Relaxed crystal structures

LiYZnAs2 (P3m1), relaxed in r2SCAN+rVV10:
{"group": "P3m1", "cell": {"a": 4.134, "c": 6.745}, "sites": [["Y", "1a", 0, 0, 0], ["Zn", "1b", "1/3", "2/3", 0.6069], ["Li", "1c", "2/3", "1/3", 0.3602], ["As", "1b", "1/3", "2/3", 0.237], ["As", "1c", "2/3", "1/3", 0.7406]]}

LiZnScN2 (P3m1), relaxed in r2SCAN+rVV10:
{"group": "P3m1", "cell": {"a": 3.283, "c": 5.421}, "sites": [["Sc", "1a", 0, 0, 0], ["Zn", "1b", "1/3", "2/3", 0.6014], ["Li", "1c", "2/3", "1/3", 0.3426], ["N", "1b", "1/3", "2/3", 0.2178], ["N", "1c", "2/3", "1/3", 0.7519]]}

LiLuZnAs2 (P3m1), relaxed in r2SCAN+rVV10:
{"group": "P3m1", "cell": {"a": 4.083, "c": 6.661}, "sites": [["Lu", "1a", 0, 0, 0], ["Zn", "1b", "1/3", "2/3", 0.6055], ["Li", "1c", "2/3", "1/3", 0.3589], ["As", "1b", "1/3", "2/3", 0.2308], ["As", "1c", "2/3", "1/3", 0.7449]]}

LiLaZnAs2 (P3m1), relaxed in r2SCAN+rVV10:
{"group": "P3m1", "cell": {"a": 4.265, "c": 6.952}, "sites": [["La", "1a", 0, 0, 0], ["Zn", "1b", "1/3", "2/3", 0.6092], ["Li", "1c", "2/3", "1/3", 0.3662], ["As", "1b", "1/3", "2/3", 0.251], ["As", "1c", "2/3", "1/3", 0.7348]]}
